Relaxed point defects in CdZn7O8 (Cm)

Each is one defect in a periodic cell, named by the atoms that it adds and removes. Nearby atoms may have rearranged, and its site needn't be the most stable one. Unless it was free, the lattice is the bulk crystal's, which may come from another functional.

One O vacancy (Cd4O31Zn28, charge +1, atomic moments summing to 0.5 μB), relaxed in r2SCAN:
63
Lattice="-5.2623 6.5486 5.6844 5.2623 6.5486 -5.6844 -5.3029 6.5486 -5.696" pbc="T T T"
Zn -0.033 11.429 -8.509
O -0.781 9.819 -7.691
Zn -2.741 9.835 -7.603
Zn -2.591 13.096 -7.588
O -0.58 13.098 -7.567
Zn -2.732 16.37 -7.569
Zn -0.004 6.545 -5.665
O 2.002 6.551 -5.657
Zn -5.32 9.833 -5.672
O -3.301 9.836 -5.663
Cd 0.065 9.825 -5.713
O 2.227 9.827 -5.685
Cd -5.23 13.113 -5.724
O -3.066 13.095 -5.684
O -3.266 16.376 -5.654
Zn -0.039 13.099 -5.642
Zn -5.265 16.365 -5.629
Zn -2.602 8.213 -4.875
Zn 2.633 8.175 -4.69
O -5.952 8.281 -4.654
O -5.95 11.38 -4.659
Zn -2.631 11.45 -4.691
Zn -2.642 14.744 -4.686
O -5.968 14.828 -4.652
O -0.695 8.093 -4.643
O -0.675 11.541 -4.646
O -5.977 17.901 -4.646
O -3.31 4.88 -2.816
Zn -0.008 4.935 -2.819
O 1.973 4.95 -2.8
Zn -5.383 8.18 -2.828
Zn -0.003 8.184 -2.824
O 1.988 8.161 -2.809
O -3.296 11.435 -2.815
Zn -5.284 11.454 -2.832
Zn 0.032 11.486 -2.836
Zn -5.3 14.75 -2.824
O -3.315 14.76 -2.82
O -0.783 6.573 -2.022
O -6.016 9.818 -2.038
O -0.756 13.088 -2.029
Zn -2.565 3.249 -1.916
O -0.58 3.281 -1.883
O -0.552 9.832 -1.86
Zn -7.844 13.089 -1.92
O -5.86 13.095 -1.877
Zn -2.716 13.128 -1.892
Zn -2.689 6.403 -1.792
Zn -2.477 10.018 -1.796
O -3.282 6.548 0.048
Cd -5.256 9.826 -0.02
O -3.079 9.828 0.018
Cd -10.537 13.078 -0.036
O -8.362 13.088 -0.006
Zn -2.603 4.913 1.014
O -5.945 8.091 1.045
Zn -2.619 8.179 1.005
Zn -7.896 11.456 0.998
Zn -2.632 11.487 1.021
O -5.94 11.572 1.042
O -3.259 4.927 2.877
Zn -5.258 8.171 2.866
O -3.275 8.159 2.882
